Relaxed structures: Pm-3m BaZrO3(110) on I-42d SiO2(100)

3 cells of BaZrO3(110) on 2 of SiO2(100), with [1-11] along [001]; the film is strained by +0.4% and −4.9% in the plane and +1.5% along its normal. The learned potential PET-MAD placed the film on the substrate, for up to three pairs of terminations. DFT then relaxed up to 6 Å on each side of the interface, with the rest of the substrate held and the rest of the film rigid, and the same atoms of each slab alone.

The interface (21 Ba, 127 O, 32 Si and 21 Zr atoms), relaxed in r2SCAN+rVV10:
201
Lattice="0 7.2981 0 -9.7713 0 0 0 0 53.76" pbc="T T F"
O -5.684 0.757 6.716
O -0.798 0.757 6.716
O -8.704 2.741 7.391
O -3.818 2.741 7.391
Si -5.054 1.635 7.775
Si -0.168 1.635 7.775
Si -7.601 3.279 8.354
Si -2.716 3.279 8.354
O -6.146 2.753 8.504
O -1.26 2.753 8.504
O -9.229 1.015 9.152
O -4.343 1.015 9.152
O -7.909 4.591 9.174
O -3.023 4.591 9.174
O -6.028 6.358 9.831
O -1.142 6.358 9.831
Si -9.73 0.046 10.338
Si -4.845 0.046 10.338
Si -7.282 5.525 10.383
Si -2.396 5.525 10.383
O -8.48 6.47 10.874
O -3.594 6.47 10.874
O -5.414 0.913 11.579
O -0.528 0.913 11.579
O -6.803 4.554 11.572
O -1.917 4.554 11.572
O -8.55 2.737 12.278
O -3.664 2.737 12.278
Si -4.886 1.825 12.805
Si 0 1.825 12.805
Si -7.329 3.649 12.805
Si -2.443 3.649 12.805
O -6.107 2.737 13.332
O -1.221 2.737 13.332
O -9.244 0.912 14.026
O -4.359 0.912 14.026
O -7.856 4.561 14.026
O -2.97 4.561 14.026
O -6.107 6.386 14.72
O -1.221 6.386 14.72
Si -4.886 0 15.248
Si 0 0 15.248
Si -7.329 5.474 15.248
Si -2.443 5.474 15.248
O -8.55 6.386 15.775
O -3.664 6.386 15.775
O -5.413 0.912 16.469
O -0.527 0.912 16.469
O -6.801 4.561 16.469
O -1.916 4.561 16.469
O -8.55 2.737 17.163
O -3.664 2.737 17.163
Si -4.886 1.825 17.69
Si 0 1.825 17.69
Si -7.329 3.649 17.69
Si -2.443 3.649 17.69
O -6.107 2.737 18.218
O -1.221 2.737 18.218
O -9.244 0.912 18.912
O -4.359 0.912 18.912
O -7.856 4.561 18.912
O -2.97 4.561 18.912
O -6.107 6.386 19.606
O -1.221 6.386 19.606
Si -4.886 0 20.133
Si 0 0 20.133
Si -7.329 5.474 20.133
Si -2.443 5.474 20.133
O -8.549 6.388 20.661
O -3.662 6.386 20.651
O -5.391 0.846 21.405
O -0.52 0.915 21.351
O -6.82 4.554 21.355
O -1.937 4.578 21.374
O -3.826 2.855 21.951
O -8.72 2.894 22.082
Si -2.558 3.657 22.541
Si -4.947 1.868 22.565
Si -0.101 1.878 22.574
Si -7.395 3.668 22.574
O -6.264 2.637 23.046
O -1.413 2.664 23.06
O -9.358 1.048 23.847
O -3.046 4.499 23.83
O -4.348 1.206 23.914
O -7.709 4.563 23.863
O -1.051 6.175 24.226
O -5.941 6.489 24.263
Si -2.33 5.452 24.92
Si -7.137 5.609 24.936
Si -0.025 7.234 24.921
Si -4.785 0.076 24.988
O -8.432 6.484 25.332
O -3.415 6.58 25.318
O -0.623 0.407 26.338
O -1.926 4.734 26.3
O -6.625 5.083 26.362
O -5.227 0.577 26.461
O -8.461 2.894 26.746
Ba -6.163 2.788 27.715
Ba -9.269 5.118 27.742
Zr -9.317 1.565 27.811
O -7.733 0.222 28.013
Ba -2.767 0.269 27.979
O -4.377 5.177 27.961
Zr -6.059 6.404 27.962
O -1.318 2.571 28.111
Zr -2.762 3.974 28.072
O -3.76 2.655 29.267
O -6.877 5.098 29.328
O -5.252 0.231 29.446
O -0.386 0.207 29.407
O -1.961 5.11 29.415
O -8.556 2.644 29.511
Ba -7.718 0.308 30.87
O -2.818 0.275 30.893
Zr -4.45 1.508 30.919
Ba -1.134 2.685 30.936
Zr -7.704 3.915 30.886
Zr -1.133 6.395 30.927
O -6.056 2.726 30.974
O -9.319 5.135 30.958
Ba -4.465 5.173 30.974
O -5.249 0.285 32.416
O -0.363 0.285 32.416
O -8.506 2.718 32.416
O -3.62 2.718 32.416
O -6.877 5.151 32.416
O -1.992 5.151 32.416
O -7.692 0.285 33.922
Ba -2.806 0.285 33.922
Zr -9.32 1.501 33.922
Ba -6.063 2.718 33.922
O -1.177 2.718 33.922
Zr -2.806 3.934 33.922
Ba -9.32 5.151 33.922
O -4.435 5.151 33.922
Zr -6.063 6.367 33.922
O -5.249 0.285 35.426
O -0.363 0.285 35.426
O -8.506 2.718 35.426
O -3.62 2.718 35.426
O -6.877 5.151 35.426
O -1.992 5.151 35.426
Ba -7.692 0.285 36.931
O -2.806 0.285 36.931
Zr -4.435 1.501 36.931
O -6.063 2.718 36.931
Ba -1.177 2.718 36.931
Zr -7.692 3.934 36.931
O -9.32 5.151 36.931
Ba -4.435 5.151 36.931
Zr -1.177 6.367 36.931
O -5.249 0.285 38.437
O -0.363 0.285 38.437
O -8.506 2.718 38.437
O -3.62 2.718 38.437
O -6.877 5.151 38.437
O -1.992 5.151 38.437
O -7.692 0.285 39.942
Ba -2.806 0.285 39.942
Zr -9.32 1.501 39.942
Ba -6.063 2.718 39.942
O -1.177 2.718 39.942
Zr -2.806 3.934 39.942
Ba -9.32 5.151 39.942
O -4.435 5.151 39.942
Zr -6.063 6.367 39.942
O -5.249 0.285 41.447
O -0.363 0.285 41.447
O -8.506 2.718 41.447
O -3.62 2.718 41.447
O -6.877 5.151 41.447
O -1.992 5.151 41.447
Ba -7.691 0.304 42.913
Ba -1.177 2.737 42.913
Ba -4.434 5.17 42.913
O -2.831 0.239 42.975
Zr -4.405 1.535 42.967
O -6.088 2.672 42.975
Zr -7.662 3.968 42.967
O -9.345 5.105 42.975
Zr -1.148 6.4 42.967
O -5.33 0.17 44.333
O -8.587 2.602 44.333
O -2.073 5.035 44.333
O -0.371 0.213 44.527
O -3.628 2.646 44.527
O -6.885 5.079 44.527
Ba -2.733 0.31 45.992
Zr -9.198 1.694 45.98
Ba -5.99 2.742 45.992
Zr -2.684 4.126 45.98
Ba -9.247 5.175 45.992
Zr -5.941 6.559 45.98
O -7.825 0.103 46.202
O -1.31 2.535 46.202
O -4.567 4.968 46.202
O -5.023 0.569 47.046
O -8.28 3.001 47.046
O -1.765 5.434 47.046

The strained slab of Pm-3m BaZrO3(110) alone (21 Ba, 63 O and 21 Zr atoms), relaxed in r2SCAN+rVV10:
105
Lattice="0 7.2981 0 -9.7713 0 0 0 0 33.6" pbc="T T F"
O -5.019 0.541 6.692
O -8.276 2.974 6.692
O -1.762 5.406 6.692
O -7.822 0.083 7.531
O -1.308 2.515 7.53
O -4.565 4.948 7.531
Ba -2.728 0.29 7.725
Ba -5.984 2.723 7.725
Ba -9.242 5.156 7.726
Zr -9.197 1.669 7.755
Zr -2.683 4.101 7.755
Zr -5.94 6.534 7.755
O -0.365 0.205 9.206
O -3.622 2.638 9.206
O -6.879 5.071 9.206
O -5.324 0.157 9.4
O -8.582 2.59 9.4
O -2.067 5.022 9.4
O -2.823 0.225 10.764
Ba -7.685 0.291 10.814
Zr -4.399 1.517 10.763
O -6.08 2.658 10.764
Ba -1.171 2.723 10.815
Zr -7.656 3.949 10.763
O -9.337 5.091 10.765
Ba -4.428 5.156 10.814
Zr -1.142 6.382 10.763
O -5.241 0.27 12.285
O -0.356 0.27 12.285
O -8.499 2.703 12.285
O -3.613 2.703 12.285
O -6.87 5.136 12.285
O -1.984 5.136 12.285
O -7.684 0.27 13.79
Ba -2.799 0.27 13.79
Zr -9.313 1.486 13.79
Ba -6.056 2.703 13.79
O -1.17 2.703 13.79
Zr -2.799 3.919 13.79
Ba -9.313 5.136 13.79
O -4.427 5.136 13.79
Zr -6.056 6.352 13.79
O -5.241 0.27 15.295
O -0.356 0.27 15.295
O -8.499 2.703 15.295
O -3.613 2.703 15.295
O -6.87 5.136 15.295
O -1.984 5.136 15.295
Ba -7.684 0.27 16.8
O -2.799 0.27 16.8
Zr -4.427 1.486 16.8
O -6.056 2.703 16.8
Ba -1.17 2.703 16.8
Zr -7.684 3.919 16.8
O -9.313 5.136 16.8
Ba -4.427 5.136 16.8
Zr -1.17 6.352 16.8
O -5.241 0.27 18.305
O -0.356 0.27 18.305
O -8.499 2.703 18.305
O -3.613 2.703 18.305
O -6.87 5.136 18.305
O -1.984 5.136 18.305
O -7.684 0.27 19.81
Ba -2.799 0.27 19.81
Zr -9.313 1.486 19.81
Ba -6.056 2.703 19.81
O -1.17 2.703 19.81
Zr -2.799 3.919 19.81
Ba -9.313 5.136 19.81
O -4.427 5.136 19.81
Zr -6.056 6.352 19.81
O -5.241 0.27 21.315
O -0.356 0.27 21.315
O -8.499 2.703 21.315
O -3.613 2.703 21.315
O -6.87 5.136 21.315
O -1.984 5.136 21.315
O -2.823 0.224 22.844
Ba -7.684 0.289 22.782
Zr -4.398 1.52 22.836
O -6.08 2.657 22.844
Ba -1.169 2.722 22.782
Zr -7.655 3.953 22.836
O -9.338 5.09 22.844
Ba -4.426 5.155 22.782
Zr -1.141 6.385 22.836
O -5.323 0.155 24.202
O -8.58 2.587 24.202
O -2.066 5.02 24.202
O -0.363 0.198 24.396
O -3.62 2.631 24.396
O -6.878 5.064 24.396
Zr -9.191 1.679 25.848
Zr -2.676 4.111 25.848
Zr -5.934 6.544 25.848
Ba -2.725 0.295 25.86
Ba -5.982 2.727 25.86
Ba -9.24 5.16 25.86
O -7.817 0.088 26.071
O -1.303 2.52 26.071
O -4.56 4.953 26.071
O -5.015 0.554 26.914
O -8.272 2.986 26.914
O -1.758 5.419 26.914
